Relaxed surfaces of Y2MgGe2 (P4/mbm)

Miller indices refer to the conventional cell with roughly a = 7.2 Å, c = 4.2 Å. A slab's termination, or an adsorbate's site, needn't be the most stable one. Unless it was free, the lattice is the bulk crystal's, which may come from another functional.

A (211) slab (16 Ge, 8 Mg and 16 Y atoms), relaxed in r2SCAN with the first 18 atoms held:
40
Lattice="8.4114 0 0 4.1337 10.3163 0 0 0 24.7854" pbc="T T F"
Y 7.389 1.417 11.059
Ge 9.108 6.147 11.203
Ge 3.833 8.752 11.177
Y 6.154 6.95 11.431
Mg 2.067 0.044 11.518
Y 2.114 3.454 11.606
Ge 7.571 4.257 11.834
Ge 4.435 1.652 11.86
Y 9.29 8.987 11.977
Mg 3.064 6.502 12.808
Y 5.25 4.018 13.638
Ge 5.971 1.036 13.756
Ge 6.969 8.748 13.782
Y 4.015 9.551 14.01
Mg 8.339 2.645 14.097
Y 8.386 6.055 14.185
Ge 2.296 4.253 14.439
Ge 5.432 6.858 14.413
Mg 7.246 1.378 7.969
Ge 5.995 6.281 8.487
Ge 2.785 3.587 8.614
Y 5.184 9.056 8.618
Y 8.294 4.418 8.901
Y 4.165 0.954 9.11
Ge 1.301 1.624 9.096
Mg 8.236 7.798 9.082
Ge 10.65 9.281 9.09
Y 3.097 6.328 9.418
Mg 5.229 3.944 10.076
Y 3.011 1.288 14.637
Mg 9.349 9.022 15.474
Y 3.048 6.655 16.223
Ge 0.649 1.034 16.399
Ge 3.888 3.707 16.436
Y 6.166 1.723 16.528
Mg 6.304 5.21 16.515
Y 6.275 8.639 16.7
Y 9.399 3.858 17.008
Ge 11.719 9.418 16.987
Ge 8.547 6.689 17.126

A (311) slab (24 Ge, 12 Mg and 24 Y atoms), relaxed in r2SCAN:
60
Lattice="8.4114 0 0 1.9948 13.1722 0 0 0 26.8371" pbc="T T F"
Y 2.99 12.516 7.796
Y 4.224 1.374 7.926
Ge 1.532 2.153 7.913
Ge 3.868 9.708 8.219
Ge 8.505 12.723 8.311
Mg 5.167 4.645 8.566
Mg 6.113 11.228 8.558
Ge 9.019 7.028 8.86
Y 6.126 7.868 8.997
Y 9.389 9.851 9.113
Y 7.43 2.274 9.559
Y 2.009 4.421 9.688
Ge 7.557 5.243 9.814
Mg 3.081 7.588 10.191
Mg 2.046 1.084 10.418
Ge 4.427 2.682 10.43
Ge 10.039 12.564 10.39
Ge 6.998 10.036 10.909
Y 3.994 10.823 10.99
Y 7.17 12.981 11.159
Y 5.238 5.379 11.721
Y 8.393 7.462 11.825
Ge 5.445 8.299 11.892
Ge 5.985 2.47 12.386
Mg 8.32 4.103 12.377
Ge 2.313 5.747 12.398
Mg 9.342 10.675 12.404
Ge 4.806 13.101 12.909
Y 8.275 0.751 13.002
Y 3.021 2.873 13.165
Y 3.107 8.399 13.673
Y 6.264 10.521 13.835
Ge 3.317 11.343 13.928
Mg 5.198 0.597 14.433
Ge 3.815 5.525 14.439
Mg 6.22 7.169 14.46
Ge 8.555 8.802 14.451
Ge 0.683 2.973 14.945
Y 6.147 3.811 15.012
Y 9.302 5.893 15.117
Y 9.365 11.463 15.678
Y 2.134 0.449 15.847
Ge 7.542 1.236 15.929
Ge 1.701 8.591 16.407
Mg 4.082 10.188 16.419
Ge 6.495 11.881 16.447
Mg 3.047 3.685 16.646
Ge 6.983 6.03 17.023
Y 4.119 6.852 17.149
Y 7.11 8.998 17.278
Y 5.151 1.422 17.724
Y 8.414 3.404 17.84
Ge 5.52 4.245 17.977
Mg 0.016 0.044 18.279
Mg 9.373 6.628 18.271
Ge 8.03 11.721 18.526
Ge 2.261 1.564 18.618
Ge 4.597 9.119 18.924
Y 1.905 9.898 18.911
Y 5.133 11.929 19.041

A (001) slab (12 Ge, 6 Mg and 12 Y atoms), relaxed in r2SCAN with the first 10 atoms held:
30
Lattice="7.2637 0 0 0 7.2637 0 0 0 25.904" pbc="T T F"
Y 2.339 1.293 11.892
Y 5.971 2.339 11.892
Y 1.293 4.925 11.892
Y 4.925 5.971 11.892
Mg 0 0 14.012
Ge 4.522 0.89 14.012
Ge 0.89 2.742 14.012
Mg 3.632 3.632 14.012
Ge 6.374 4.522 14.012
Ge 2.742 6.374 14.012
Y 2.341 1.29 7.728
Y 5.973 2.341 7.728
Y 1.29 4.922 7.728
Y 4.922 5.973 7.728
Mg 0 0 9.786
Ge 4.52 0.889 9.765
Ge 0.889 2.743 9.765
Mg 3.632 3.632 9.786
Ge 6.375 4.52 9.765
Ge 2.743 6.375 9.765
Y 2.306 1.326 16.137
Y 5.938 2.306 16.137
Y 1.326 4.958 16.137
Y 4.958 5.938 16.137
Mg 0 0 18.157
Ge 4.472 0.84 18.179
Ge 0.84 2.792 18.179
Mg 3.632 3.632 18.157
Ge 6.424 4.472 18.179
Ge 2.792 6.424 18.179
